Relaxed structures from a DFT study of interstitial H near the interface of SiO2 on Si(001) (model 2)

They can include metastable forms and reference structures, such as a clean host or a free molecule. Learned potentials proposed many of the starting structures, and made any amorphous part.

A periodic cell (H7O84Si167, charge -1), relaxed in r2SCAN:
258
Lattice="12.1738 0 0 0 12.1738 0 0.0833 -0.0539 29.9199" pbc="T T T"
H 12.127 8.203 0.045
Si 9.088 6.941 0.23
Si 7.032 10.794 0.521
O 7.886 7.978 0.627
Si 4.123 5.281 0.675
Si 0.941 0.461 0.839
O 8.598 5.635 1.041
H 3.636 1.287 1.106
H 7.692 2.29 1.106
Si 12.001 4.106 1.103
O 3.899 6.835 1.073
Si 11.194 7.751 1.095
Si 5.035 1.805 1.217
Si 9.149 2.709 1.18
O 2.051 11.476 1.184
Si 10.909 11.664 1.262
Si 7.341 8.868 1.915
O 3.001 9.133 1.899
Si 6.184 0.068 2.241
Si 1.075 2.448 2.22
Si 8.748 4.656 2.342
Si 4.767 3.791 2.378
Si 12.123 6.032 2.397
Si 3.558 7.681 2.428
Si 11.015 9.665 2.455
Si 2.523 10.594 2.475
Si 9.901 1.084 2.592
Si 5.608 8.027 3.511
Si 2.941 3.024 3.628
Si 6.733 4.329 3.595
Si 9.052 9.2 3.618
Si 4.366 11.522 3.624
Si 7.926 0.61 3.733
Si 1.805 6.703 3.696
Si 10.366 5.492 3.821
Si 0.643 10.242 3.838
Si 11.668 1.849 3.851
Si 6.113 6.162 4.941
Si 3.674 1.2 4.961
Si 7.306 2.493 5.008
Si 2.406 4.854 5.031
Si 9.658 7.358 5.042
Si 4.949 9.734 5.024
Si 8.49 10.955 5.08
Si 0.055 12.139 5.119
Si 10.987 3.67 5.16
Si 1.232 8.445 5.171
Si 4.277 5.502 6.329
Si 1.903 0.58 6.415
Si 5.482 1.847 6.357
Si 9.122 3.05 6.428
Si 7.872 6.721 6.414
Si 11.51 7.907 6.439
Si 3.109 9.111 6.41
Si 6.698 10.346 6.447
Si 10.353 11.552 6.413
Si 0.636 4.284 6.481
Si 6.097 0.027 7.748
Si 4.883 3.676 7.727
Si 9.747 1.208 7.766
Si 1.262 2.414 7.773
Si 8.51 4.886 7.771
Si 12.152 6.101 7.817
Si 3.674 7.29 7.763
Si 7.285 8.527 7.8
Si 10.954 9.744 7.793
Si 2.493 10.94 7.778
Si 7.928 0.599 9.117
Si 11.595 1.793 9.121
Si 3.073 3.05 9.127
Si 6.695 4.262 9.131
Si 1.831 6.73 9.136
Si 9.12 9.136 9.137
Si 0.635 10.347 9.125
Si 4.298 11.585 9.133
Si 10.33 5.474 9.158
Si 5.465 7.918 9.152
Si 3.674 1.217 10.505
Si 7.295 2.403 10.473
Si 10.952 3.611 10.47
Si 2.445 4.886 10.467
Si 6.103 6.103 10.492
Si 9.737 7.328 10.498
Si 1.23 8.55 10.521
Si 4.876 9.767 10.502
Si 8.534 10.961 10.5
Si 0.03 12.149 10.518
Si 9.125 2.971 11.821
Si 0.606 4.259 11.8
Si 4.277 5.487 11.829
Si 1.866 0.577 11.886
Si 5.492 1.803 11.877
Si 7.92 6.739 11.859
Si 11.55 7.95 11.867
Si 3.051 9.195 11.88
Si 6.703 10.378 11.851
Si 10.372 11.517 11.879
Si 8.509 4.834 13.101
Si 12.129 6.08 13.141
Si 9.718 1.146 13.22
Si 1.252 2.449 13.153
Si 4.905 3.665 13.189
Si 3.695 7.341 13.152
Si 7.36 8.609 13.226
Si 10.985 9.733 13.334
Si 6.039 12.135 13.271
Si 2.435 10.954 13.361
Si 1.808 6.742 14.39
Si 11.602 1.802 14.465
Si 3.085 3.043 14.514
Si 6.747 4.275 14.535
Si 10.277 5.433 14.477
Si 5.528 7.963 14.516
Si 7.876 0.522 14.604
Si 9.141 9.172 14.715
Si 0.604 10.355 14.778
Si 4.273 11.51 14.76
Si 2.54 4.983 15.707
Si 10.972 3.606 15.793
Si 6.36 6.208 15.824
Si 7.399 2.447 15.854
Si 9.408 7.119 15.881
Si 12.147 0.149 16.033
Si 3.664 1.287 15.977
Si 1.167 8.354 15.98
Si 4.869 9.573 16.118
Si 8.489 10.989 16.167
O 7.874 6.659 16.45
Si 0.608 4.489 16.972
Si 4.227 6.035 17.036
Si 11.494 7.297 17.135
Si 5.569 1.988 17.204
Si 9.346 2.607 17.191
Si 10.097 0.277 17.267
Si 3.223 8.23 17.291
Si 1.79 0.914 17.36
O 12.124 5.863 17.622
Si 6.753 9.954 17.553
O 5.322 3.331 18.093
H 2.155 11.955 18.249
O 6.034 0.845 18.255
Si 1.456 3.002 18.532
O 11.345 8.116 18.525
O 9.113 3.386 18.644
Si 4.27 4.401 18.703
O 3.035 8.554 18.896
O 2.894 3.603 19.041
Si 6.017 11.605 19.024
O 9.878 10.162 19.217
O 8.849 7.828 19.424
Si 7.295 8.38 19.351
Si 10.468 11.655 19.428
O 6.27 7.109 19.495
Si 10.249 8.641 19.565
O 4.518 11.381 19.613
O 0.492 2.931 19.836
O 12.04 11.67 19.875
O 4.873 4.935 20.106
Si 8.89 3.21 20.243
O 7.047 11.696 20.278
O 7.87 1.986 20.498
Si 2.961 8.343 20.502
H 7.08 9.19 20.573
O 9.627 0.076 20.683
Si 5.389 6.362 20.655
O 2.313 0.029 20.799
O 10.302 2.858 20.938
O 1.461 7.909 20.916
Si 8.095 0.48 21.041
O 8.252 4.506 20.981
O 4.091 7.279 20.996
O 10.987 8.639 20.992
Si 3.65 11.288 20.971
Si 11.878 2.733 21.224
O 3.255 9.748 21.229
Si 0.741 12.086 21.189
Si 12.226 7.883 21.715
O 0.147 1.286 21.792
O 11.758 6.34 21.779
O 6.315 5.996 21.939
O 4.553 11.771 22.21
O 0.07 3.819 22.342
Si 7.358 4.802 22.318
O 0.663 10.946 22.302
H 7.903 0.374 22.489
O 6.635 3.418 22.782
Si 12.019 5.282 22.962
O 0.171 8.584 23.178
O 8.269 5.281 23.572
Si 0.073 10.158 23.568
O 1.185 5.75 23.703
Si 4.619 0.011 23.768
O 5.024 1.569 23.787
O 10.715 10.646 23.773
O 10.829 5.383 24.037
Si 6.168 2.641 24.132
O 3.164 11.903 24.418
O 9.592 3.188 24.562
Si 9.444 4.807 24.593
O 5.73 11.358 24.575
O 8.219 10.662 24.841
O 7.396 1.867 24.873
O 5.611 6.354 24.935
O 0.989 10.472 24.871
O 3.252 5.177 24.999
O 6.382 8.87 25.019
Si 9.76 11.082 25.009
O 9.747 0.537 25.075
O 5.53 3.743 25.112
Si 1.667 5.369 25.187
Si 8.957 1.926 25.348
Si 6.729 10.402 25.39
Si 4.758 5.094 25.498
Si 2.409 10.969 25.498
O 0.97 3.955 25.606
Si 6.064 7.569 25.904
O 3.338 9.703 25.891
O 9.187 5.376 26.087
O 1.29 6.597 26.173
O 10.353 10.215 26.231
O 2.928 2.441 26.49
O 0.466 1.544 26.838
Si 1.401 2.898 26.774
O 7.372 7.159 26.758
O 9.101 2.256 26.914
O 4.854 7.878 26.924
O 2.173 11.758 26.88
O 6.591 10.629 27.004
H 3.628 2.605 27.134
O 4.739 5.192 27.109
Si 8.267 5.929 27.308
Si 3.723 8.955 27.289
O 12.013 8.469 27.461
Si 1.081 7.39 27.577
Si 11.159 9.859 27.577
Si 0.929 0.22 27.69
O 7.284 4.707 27.76
O 2.411 8.262 27.909
O 12.068 11.167 27.876
O 5.267 2.932 28.103
O 1.246 3.691 28.147
Si 5.729 4.496 28.164
O 5.154 0.253 28.314
O 9.409 0.1 28.402
Si 8.9 1.64 28.38
O 4.392 9.959 28.371
Si 5.726 10.892 28.389
O 9.136 6.493 28.555
O 7.34 1.539 28.7
O 0.907 6.254 28.716
O 10.034 9.759 28.763
Si 5.765 1.625 28.946
O 1.301 0.738 29.176
Si 1.316 4.774 29.345
O 9.631 2.566 29.479
O 5.508 5.158 29.61
Si 9.424 11.093 29.552
O 2.913 4.765 29.748

A periodic cell (H7O84Si167, charge -1), relaxed in r2SCAN:
258
Lattice="12.1738 0 0 0 12.1738 0 0.0833 -0.0539 29.9199" pbc="T T T"
H 12.102 8.136 0.048
Si 9.047 6.952 0.211
H 7.47 0.249 0.399
Si 7.082 10.933 0.501
O 7.863 8.006 0.579
Si 4.084 5.259 0.689
Si 0.923 0.407 0.824
H 3.559 1.307 0.952
O 8.518 5.636 0.994
Si 10.042 2.987 1.093
O 3.784 6.796 1.093
Si 11.142 7.748 1.098
Si 4.969 1.726 1.203
Si 0.002 4.103 1.222
O 2.032 11.432 1.189
Si 10.886 11.637 1.198
Si 7.298 8.892 1.869
O 2.959 9.109 1.938
Si 8.694 4.58 2.23
Si 1.101 2.328 2.303
Si 5.964 12.133 2.32
Si 4.725 3.726 2.352
Si 10.95 9.665 2.449
Si 9.856 1.111 2.462
Si 12.027 6.061 2.479
Si 3.515 7.655 2.457
Si 2.462 10.565 2.509
Si 6.704 4.254 3.549
Si 5.584 8.001 3.507
Si 7.836 0.615 3.621
Si 8.987 9.161 3.6
Si 2.935 2.991 3.678
Si 1.763 6.671 3.732
Si 10.243 5.431 3.827
Si 0.572 10.208 3.841
Si 4.231 11.501 3.752
Si 11.589 1.779 3.862
Si 6.084 6.117 4.904
Si 7.271 2.443 4.989
Si 9.607 7.337 5.037
Si 4.889 9.678 5.049
Si 8.444 10.965 5.01
Si 3.593 1.176 5.05
Si 2.364 4.82 5.058
Si 12.174 12.094 5.144
Si 10.936 3.624 5.16
Si 1.175 8.421 5.187
Si 4.259 5.457 6.324
Si 5.449 1.818 6.37
Si 9.07 3.014 6.429
Si 7.823 6.689 6.403
Si 11.458 7.867 6.446
Si 3.058 9.071 6.429
Si 6.666 10.338 6.414
Si 10.282 11.521 6.406
Si 1.819 0.565 6.468
Si 0.582 4.247 6.49
Si 6.06 -0.007 7.749
Si 4.846 3.643 7.739
Si 9.698 1.177 7.772
Si 1.193 2.393 7.812
Si 8.466 4.859 7.768
Si 12.11 6.068 7.825
Si 3.64 7.247 7.764
Si 7.247 8.512 7.777
Si 10.898 9.714 7.789
Si 2.442 10.907 7.794
Si 7.883 0.569 9.124
Si 11.532 1.766 9.146
Si 3.031 3.019 9.137
Si 6.657 4.237 9.138
Si 1.798 6.69 9.138
Si 5.431 7.899 9.143
Si 9.074 9.104 9.136
Si 0.582 10.316 9.129
Si 4.257 11.556 9.135
Si 10.285 5.443 9.163
Si 3.636 1.186 10.509
Si 7.258 2.377 10.479
Si 10.904 3.588 10.488
Si 2.41 4.856 10.478
Si 6.071 6.085 10.49
Si 9.7 7.302 10.499
Si 1.195 8.518 10.519
Si 4.841 9.74 10.503
Si 8.496 10.932 10.503
Si 12.161 12.118 10.527
Si 9.082 2.948 11.835
Si 0.57 4.232 11.808
Si 4.246 5.468 11.831
Si 1.829 0.548 11.89
Si 5.455 1.779 11.881
Si 7.886 6.717 11.862
Si 11.518 7.921 11.867
Si 3.016 9.17 11.879
Si 6.668 10.354 11.856
Si 10.332 11.487 11.887
Si 8.475 4.816 13.109
Si 12.099 6.057 13.149
Si 9.686 1.121 13.226
Si 1.225 2.424 13.156
Si 4.878 3.645 13.192
Si 3.664 7.321 13.155
Si 7.331 8.586 13.23
Si 10.958 9.705 13.337
Si 6.011 12.115 13.277
Si 2.407 10.929 13.365
Si 1.78 6.723 14.397
Si 11.575 1.778 14.465
Si 3.059 3.023 14.518
Si 6.717 4.259 14.541
Si 10.248 5.413 14.483
Si 5.5 7.943 14.52
Si 7.847 0.505 14.615
Si 9.116 9.149 14.717
Si 0.577 10.331 14.783
Si 4.247 11.49 14.764
Si 2.519 4.966 15.711
Si 10.953 3.585 15.793
Si 6.333 6.19 15.831
Si 7.383 2.438 15.861
Si 9.383 7.1 15.89
Si 12.13 0.13 16.033
Si 3.65 1.271 15.982
Si 1.144 8.335 15.992
Si 4.851 9.556 16.121
Si 8.474 10.969 16.169
O 7.847 6.641 16.457
Si 0.588 4.468 16.972
Si 4.204 6.018 17.044
Si 11.471 7.276 17.146
Si 5.556 1.98 17.21
Si 9.335 2.587 17.198
Si 10.083 0.26 17.268
Si 3.208 8.217 17.298
Si 1.775 0.896 17.36
O 12.099 5.838 17.623
Si 6.743 9.934 17.552
O 5.3 3.312 18.113
O 6.053 0.836 18.245
H 2.14 11.931 18.241
Si 1.441 2.984 18.533
O 11.33 8.081 18.545
O 9.128 3.36 18.658
Si 4.251 4.389 18.716
O 3.037 8.552 18.904
Si 6.031 11.596 19.016
O 2.873 3.593 19.051
O 9.896 10.156 19.22
Si 7.281 8.371 19.362
Si 10.477 11.652 19.429
O 6.269 7.088 19.497
O 8.838 7.836 19.459
Si 10.247 8.635 19.584
O 4.53 11.385 19.602
O 0.471 2.912 19.832
O 12.051 11.68 19.873
O 4.851 4.931 20.119
Si 8.898 3.199 20.258
O 7.065 11.685 20.267
O 7.876 1.978 20.518
Si 2.973 8.353 20.511
H 7.037 9.181 20.578
O 9.638 0.073 20.686
Si 5.387 6.353 20.664
O 2.334 0.053 20.773
O 1.473 7.92 20.928
Si 8.104 0.467 21.044
O 10.304 2.862 20.975
O 8.254 4.504 20.975
O 4.101 7.288 21.008
O 10.995 8.642 21.007
Si 3.666 11.305 20.961
Si 11.885 2.729 21.238
O 3.274 9.764 21.227
Si 0.766 12.096 21.177
Si 0.064 7.89 21.726
O 0.162 1.283 21.803
O 11.769 6.348 21.795
O 6.319 5.986 21.945
O 4.57 11.804 22.194
O 0.105 3.825 22.34
Si 7.376 4.803 22.321
O 0.736 10.938 22.275
H 7.907 0.347 22.491
O 6.663 3.422 22.802
Si 12.045 5.284 22.969
O 0.192 8.598 23.187
Si 0.123 10.18 23.548
O 8.305 5.284 23.562
O 1.209 5.775 23.704
O 10.775 10.71 23.71
Si 4.656 0.031 23.755
O 5.044 1.591 23.799
O 10.862 5.363 24.052
Si 6.202 2.645 24.154
O 3.208 11.92 24.416
O 5.783 11.375 24.538
O 9.606 3.18 24.58
Si 9.466 4.799 24.594
O 8.278 10.646 24.74
O 7.421 1.847 24.883
O 3.325 5.162 24.912
O 6.409 8.88 24.935
O 1.031 10.496 24.858
O 5.665 6.362 24.962
Si 9.808 11.086 24.955
O 9.776 0.533 25.093
O 5.598 3.752 25.152
Si 1.752 5.379 25.161
Si 6.796 10.402 25.317
Si 8.977 1.916 25.371
Si 4.802 5.101 25.499
Si 2.454 10.981 25.489
O 1.051 3.97 25.591
Si 6.128 7.612 25.878
O 3.375 9.708 25.873
O 9.204 5.369 26.086
O 10.419 10.177 26.14
O 1.446 6.599 26.184
O 2.976 2.504 26.605
O 7.467 7.242 26.702
O 0.521 1.554 26.804
Si 1.428 2.921 26.779
O 9.105 2.24 26.937
O 4.956 7.945 26.936
O 6.715 10.592 26.934
O 2.228 11.768 26.878
O 4.695 5.211 27.108
H 3.668 2.659 27.264
Si 8.287 5.976 27.28
Si 3.82 9.025 27.288
O 12.146 8.499 27.401
Si 11.237 9.857 27.49
Si 1.207 7.425 27.563
Si 0.971 0.234 27.665
O 7.246 4.815 27.742
O 12.081 11.205 27.795
O 2.53 8.296 27.936
O 1.117 3.705 28.141
O 5.534 0.373 28.178
O 5.283 2.984 28.161
Si 5.71 4.556 28.174
O 4.492 10.106 28.296
Si 5.897 10.953 28.329
O 9.253 0.1 28.425
Si 8.971 1.699 28.446
O 9.166 6.503 28.538
O 0.975 6.291 28.712
O 10.119 9.727 28.659
Si 5.92 1.724 28.999
O 7.496 2.062 28.966
O 1.307 0.728 29.172
Si 1.312 4.792 29.301
O 9.958 2.546 29.408
Si 9.411 10.989 29.486
O 5.465 5.22 29.618
O 2.88 4.699 29.755

A periodic cell (H7O84Si167, charge -1), relaxed in r2SCAN:
258
Lattice="12.1738 0 0 0 12.1738 0 0.0833 -0.0539 29.9199" pbc="T T T"
H 12.036 8.141 0.034
Si 8.991 6.931 0.24
Si 7.068 10.76 0.49
Si 4.093 5.262 0.688
O 7.783 7.932 0.681
Si 0.939 0.404 0.839
O 8.534 5.568 0.981
H 3.602 1.111 1.149
O 3.869 6.815 1.079
Si 11.104 7.745 1.103
H 7.691 1.352 1.22
Si 4.932 1.765 1.155
Si 10.017 2.977 1.151
Si 12.16 4.086 1.219
O 2.044 11.427 1.184
Si 10.893 11.657 1.255
Si 6.647 0.424 1.894
O 2.97 9.108 1.92
Si 7.262 8.872 1.952
Si 1.146 2.345 2.299
Si 8.71 4.575 2.274
Si 4.737 3.74 2.355
Si 3.529 7.661 2.438
Si 12.032 6.06 2.463
Si 10.977 9.663 2.467
Si 2.557 10.594 2.511
Si 9.963 1.14 2.565
Si 5.563 8.014 3.543
Si 4.465 11.526 3.536
Si 6.721 4.244 3.558
Si 9.012 9.187 3.619
Si 2.973 2.978 3.685
Si 1.778 6.668 3.708
Si 8.009 0.618 3.758
Si 10.268 5.443 3.84
Si 0.637 10.218 3.825
Si 11.702 1.804 3.907
Si 6.108 6.114 4.906
Si 3.675 1.096 4.952
Si 7.297 2.456 5.027
Si 2.385 4.82 5.045
Si 9.623 7.342 5.047
Si 4.888 9.756 5.009
Si 8.479 10.933 5.092
Si 10.973 3.638 5.175
Si 1.207 8.425 5.175
Si 0.056 12.082 5.156
Si 4.273 5.464 6.321
Si 1.903 0.551 6.432
Si 5.455 1.802 6.355
Si 9.106 3.024 6.446
Si 7.841 6.689 6.411
Si 11.488 7.877 6.439
Si 3.096 9.074 6.414
Si 6.657 10.324 6.43
Si 10.338 11.518 6.433
Si 0.617 4.258 6.498
Si 4.865 3.637 7.724
Si 6.082 -0.005 7.753
Si 9.729 1.178 7.78
Si 1.24 2.38 7.784
Si 8.493 4.864 7.779
Si 12.134 6.077 7.826
Si 3.658 7.253 7.761
Si 7.255 8.506 7.787
Si 10.937 9.71 7.806
Si 2.477 10.902 7.788
Si 7.907 0.57 9.124
Si 11.575 1.767 9.134
Si 3.054 3.023 9.131
Si 6.673 4.234 9.132
Si 1.819 6.697 9.141
Si 9.093 9.105 9.135
Si 0.62 10.317 9.135
Si 4.282 11.553 9.139
Si 10.312 5.451 9.168
Si 5.444 7.891 9.152
Si 3.655 1.188 10.507
Si 7.277 2.377 10.478
Si 10.932 3.587 10.48
Si 2.426 4.856 10.475
Si 6.084 6.078 10.492
Si 9.717 7.306 10.503
Si 1.219 8.521 10.527
Si 4.86 9.739 10.508
Si 8.515 10.932 10.504
Si 12.185 12.12 10.526
Si 9.104 2.95 11.828
Si 0.588 4.235 11.808
Si 4.258 5.466 11.833
Si 1.848 0.553 11.892
Si 5.472 1.78 11.88
Si 7.9 6.716 11.863
Si 11.534 7.928 11.87
Si 3.035 9.172 11.887
Si 6.686 10.353 11.858
Si 10.352 11.491 11.884
Si 8.49 4.815 13.107
Si 12.112 6.059 13.146
Si 9.699 1.124 13.223
Si 1.236 2.426 13.159
Si 4.888 3.644 13.192
Si 3.678 7.32 13.159
Si 7.344 8.586 13.233
Si 10.969 9.71 13.339
Si 6.022 12.115 13.276
Si 2.419 10.933 13.368
Si 1.789 6.726 14.397
Si 11.583 1.783 14.468
Si 3.069 3.025 14.52
Si 6.728 4.26 14.539
Si 10.259 5.418 14.482
Si 5.511 7.946 14.525
Si 7.857 0.507 14.611
Si 9.126 9.153 14.722
Si 0.586 10.336 14.785
Si 4.257 11.493 14.766
Si 2.526 4.968 15.709
Si 10.957 3.591 15.794
Si 6.343 6.191 15.832
Si 7.384 2.437 15.859
Si 9.391 7.101 15.89
Si 12.132 0.134 16.037
Si 3.653 1.272 15.984
Si 1.148 8.338 15.991
Si 4.853 9.558 16.125
Si 8.476 10.975 16.172
O 7.857 6.641 16.459
Si 0.594 4.471 16.97
Si 4.209 6.021 17.042
Si 11.476 7.277 17.148
Si 5.557 1.981 17.211
Si 9.331 2.599 17.196
Si 10.081 0.272 17.267
Si 3.205 8.218 17.301
Si 1.777 0.897 17.363
O 12.11 5.842 17.625
Si 6.739 9.944 17.558
O 5.306 3.319 18.107
H 2.14 11.935 18.248
O 6.041 0.84 18.257
Si 1.442 2.986 18.53
O 11.325 8.078 18.549
O 9.106 3.375 18.653
Si 4.252 4.391 18.71
O 3.015 8.545 18.907
O 2.877 3.589 19.047
Si 6.014 11.601 19.027
O 9.886 10.161 19.196
Si 7.271 8.379 19.365
Si 10.462 11.658 19.425
O 6.253 7.101 19.503
O 8.828 7.841 19.454
Si 10.235 8.643 19.574
O 4.513 11.388 19.614
O 0.471 2.92 19.829
O 12.034 11.686 19.877
O 4.847 4.931 20.114
Si 8.881 3.205 20.252
O 7.041 11.689 20.284
O 7.863 1.979 20.51
Si 2.949 8.348 20.514
H 7.036 9.188 20.584
O 9.619 0.065 20.686
Si 5.369 6.357 20.662
O 2.311 0.044 20.793
O 1.449 7.924 20.942
Si 8.09 0.472 21.047
O 10.291 2.859 20.955
O 8.242 4.502 20.99
O 4.076 7.281 21.008
O 10.976 8.672 21.001
Si 3.645 11.299 20.972
Si 11.871 2.738 21.227
O 3.253 9.758 21.23
Si 0.74 12.1 21.186
Si 12.206 7.906 21.726
O 0.147 1.296 21.804
O 11.721 6.366 21.779
O 6.297 5.987 21.945
O 4.544 11.789 22.212
O 0.071 3.841 22.327
Si 7.345 4.799 22.325
O 0.677 10.953 22.294
H 7.899 0.366 22.496
O 6.632 3.413 22.794
Si 11.991 5.298 22.951
O 0.143 8.608 23.192
O 8.245 5.283 23.585
Si 0.068 10.187 23.564
O 1.142 5.795 23.703
Si 4.61 0.033 23.769
O 5.002 1.593 23.798
O 10.722 10.714 23.756
O 10.803 5.372 24.028
Si 6.149 2.658 24.15
O 3.156 11.926 24.421
O 9.563 3.192 24.601
Si 9.422 4.811 24.604
O 5.73 11.393 24.578
O 8.223 10.648 24.766
O 7.361 1.888 24.922
O 3.224 5.187 24.944
O 5.572 6.384 24.914
O 6.345 8.886 24.93
O 0.977 10.499 24.872
Si 9.748 11.099 24.992
O 9.704 0.547 25.128
O 5.508 3.779 25.109
Si 1.648 5.401 25.172
Si 6.738 10.4 25.334
Si 8.921 1.941 25.402
Si 4.72 5.127 25.472
Si 2.398 10.993 25.497
O 0.946 3.991 25.601
Si 6.05 7.609 25.856
O 3.32 9.722 25.884
O 9.183 5.399 26.096
O 1.313 6.624 26.183
O 10.341 10.207 26.199
O 2.902 2.473 26.493
O 7.381 7.218 26.681
O 0.452 1.567 26.831
Si 1.376 2.922 26.756
O 4.876 7.932 26.915
O 2.163 11.778 26.883
O 9.069 2.279 26.965
O 6.655 10.563 26.957
H 3.627 2.657 27.107
O 4.659 5.241 27.084
Si 8.228 5.978 27.276
Si 3.741 9.004 27.286
O 12.04 8.511 27.462
Si 1.105 7.43 27.578
Si 11.152 9.885 27.552
Si 0.917 0.246 27.685
O 7.21 4.78 27.702
O 12.026 11.219 27.844
O 2.441 8.29 27.924
O 5.208 2.964 28.014
O 1.176 3.705 28.137
Si 5.666 4.53 28.117
O 5.398 0.303 28.194
O 4.423 10.048 28.327
Si 5.818 10.9 28.34
O 9.232 0.156 28.472
Si 8.881 1.74 28.468
O 9.063 6.535 28.552
O 0.908 6.28 28.716
O 10.028 9.793 28.73
Si 5.765 1.714 28.914
O 7.353 1.951 28.885
O 1.29 0.739 29.182
Si 1.291 4.792 29.309
O 9.794 2.609 29.472
O 5.446 5.142 29.584
Si 9.385 11.09 29.555
O 2.851 4.747 29.793
